Relaxed structures: Al0.3125Ga0.6875N/Al0.875Ga0.125N on AlN(0001)

Each layer is strained to the substrate's lattice, and an alloy is one quasirandom cell.

A superlattice of the two layers (Al31Ga17N48), relaxed in r2SCAN:
96
Lattice="6.204 0 0 -3.102 5.3728 0 0 0 30.5248" pbc="T T T"
N 1.518 0.877 0.649
N 4.687 0.875 0.634
N 0.002 3.581 0.667
N 3.101 3.62 0.651
Al -0.003 1.789 1.268
Ga 3.106 1.787 1.283
Al -1.549 4.477 1.265
Al 1.549 4.481 1.271
N -0.035 1.771 3.164
N 3.135 1.769 3.234
N -1.549 4.479 3.153
N 1.549 4.518 3.172
Ga 1.541 0.894 3.849
Al 4.663 0.893 3.839
Ga 0.001 3.578 3.836
Ga 3.101 3.589 3.839
N 4.691 0.913 5.745
N 1.517 0.913 5.807
N 0.001 3.543 5.796
N 3.103 3.584 5.786
Al -0.006 1.789 6.427
Ga 3.11 1.785 6.434
Ga 1.549 4.485 6.437
Ga -1.546 4.477 6.451
N -0.003 1.792 8.328
N 3.104 1.789 8.395
N -1.548 4.476 8.402
N 1.548 4.478 8.39
Ga 1.541 0.901 9.051
Ga 4.663 0.898 9.053
Ga 0.002 3.571 9.061
Ga 3.1 3.583 9.061
N 1.514 0.881 11.015
N 4.69 0.877 11.009
N 0.003 3.577 11.036
N 3.099 3.619 11.021
Al -0.003 1.791 11.635
Ga 3.104 1.789 11.639
Al -1.55 4.477 11.617
Al 1.549 4.48 11.629
N -0.036 1.771 13.532
N -1.551 4.478 13.505
N 1.549 4.519 13.529
N 3.136 1.771 13.591
Ga 1.543 0.892 14.206
Al 4.659 0.891 14.2
Ga 0 3.583 14.197
Ga 3.1 3.591 14.205
N 4.656 0.893 16.108
N 1.548 0.893 16.162
N 0 3.583 16.16
N 3.102 3.586 16.165
Al -0.005 1.787 16.741
Al 3.108 1.787 16.734
Al 1.551 4.484 16.746
Al -1.551 4.478 16.752
N -0.001 1.789 18.635
N 3.103 1.788 18.631
N -1.551 4.479 18.637
N 1.55 4.481 18.643
Al 1.551 0.895 19.241
Al 4.652 0.899 19.243
Al -0.004 3.581 19.236
Al 3.105 3.58 19.233
N 1.551 0.894 21.141
N 4.653 0.935 21.133
N -0.036 3.563 21.124
N 3.138 3.563 21.122
Al 0.004 1.792 21.747
Al 3.098 1.793 21.747
Al -1.551 4.478 21.753
Ga 1.551 4.474 21.758
N 0.035 1.812 23.641
N 3.067 1.812 23.64
N 1.551 4.439 23.703
N -1.552 4.478 23.66
Al 1.551 0.895 24.271
Ga 4.652 0.905 24.29
Al -0.008 3.579 24.28
Al 3.109 3.579 24.282
N 1.551 0.896 26.171
N 4.652 0.899 26.24
N -0.003 3.58 26.175
N 3.105 3.579 26.178
Al 0.007 1.795 26.794
Al 3.095 1.794 26.798
Al -1.55 4.477 26.784
Al 1.55 4.468 26.786
N 0.004 1.795 28.682
N 3.098 1.793 28.69
N -1.549 4.476 28.679
N 1.549 4.471 28.678
Al 1.548 0.894 29.287
Al 4.656 0.893 29.272
Al 0.001 3.582 29.292
Al 3.101 3.585 29.286

A superlattice of the two layers (Al28Ga20N48), relaxed in r2SCAN:
96
Lattice="6.204 0 0 -3.102 5.3728 0 0 0 30.5248" pbc="T T T"
N -0.034 1.769 0.608
N 3.138 1.766 0.616
N -1.547 4.477 0.598
N 1.55 4.516 0.678
Ga 1.549 0.897 1.277
Al 4.657 0.904 1.28
Ga -0.005 3.572 1.289
Ga 3.109 3.575 1.278
N 1.519 0.915 3.234
N 4.689 0.92 3.18
N -0.001 3.542 3.238
N 3.107 3.58 3.219
Al -0.005 1.788 3.86
Ga 3.109 1.785 3.872
Ga -1.547 4.479 3.881
Ga 1.55 4.486 3.86
N -0.002 1.792 5.754
N 3.104 1.79 5.825
N -1.549 4.477 5.827
N 1.549 4.478 5.81
Ga 1.541 0.901 6.475
Ga 4.663 0.897 6.475
Ga 0.003 3.572 6.481
Ga 3.099 3.584 6.486
N 1.514 0.881 8.433
N 4.69 0.877 8.425
N 3.098 3.62 8.442
N 0.003 3.578 8.452
Al -0.003 1.791 9.048
Al -1.549 4.478 9.033
Al 1.548 4.481 9.047
Ga 3.105 1.787 9.055
N -0.037 1.773 10.937
N -1.549 4.48 10.919
N 1.546 4.52 10.942
N 3.135 1.769 11.003
Ga 1.54 0.895 11.614
Al 4.662 0.894 11.609
Ga 0 3.58 11.606
Ga 3.1 3.591 11.604
N 4.691 0.915 13.51
N 3.101 3.586 13.545
N 1.514 0.916 13.565
N 0.001 3.543 13.562
Al -0.006 1.788 14.193
Ga 3.108 1.786 14.193
Ga -1.549 4.48 14.208
Ga 1.549 4.487 14.204
N -0.002 1.789 16.095
N 3.102 1.789 16.152
N -1.552 4.48 16.157
N 1.55 4.48 16.164
Al 1.545 0.899 16.734
Al 4.657 0.903 16.735
Al -0.005 3.574 16.727
Al 3.105 3.58 16.737
N 1.548 0.896 18.631
N 4.655 0.937 18.623
N -0.037 3.559 18.612
N 3.138 3.563 18.618
Al 0.004 1.792 19.241
Al 3.098 1.792 19.235
Al -1.551 4.478 19.241
Ga 1.549 4.474 19.243
N 0.034 1.812 21.127
N 3.068 1.811 21.124
N -1.55 4.477 21.143
N 1.55 4.439 21.184
Al 1.551 0.894 21.749
Ga 4.652 0.903 21.772
Al -0.008 3.579 21.763
Al 3.109 3.579 21.76
N 1.551 0.895 23.642
N 4.653 0.897 23.715
N -0.002 3.58 23.654
N 3.105 3.58 23.652
Al 0.009 1.793 24.265
Al 3.094 1.793 24.265
Al -1.551 4.479 24.255
Al 1.551 4.468 24.264
N 0.007 1.791 26.148
N 3.096 1.791 26.147
N -1.551 4.48 26.144
N 1.552 4.472 26.152
Al 4.653 0.898 26.734
Al -0.002 3.58 26.746
Al 3.104 3.579 26.748
Al 1.552 0.895 26.756
N 1.552 0.896 28.649
N 4.653 0.935 28.615
N -0.032 3.561 28.628
N 3.135 3.56 28.632
Al -0.002 1.788 29.244
Al 3.105 1.786 29.248
Al -1.549 4.478 29.241
Ga 1.55 4.481 29.259
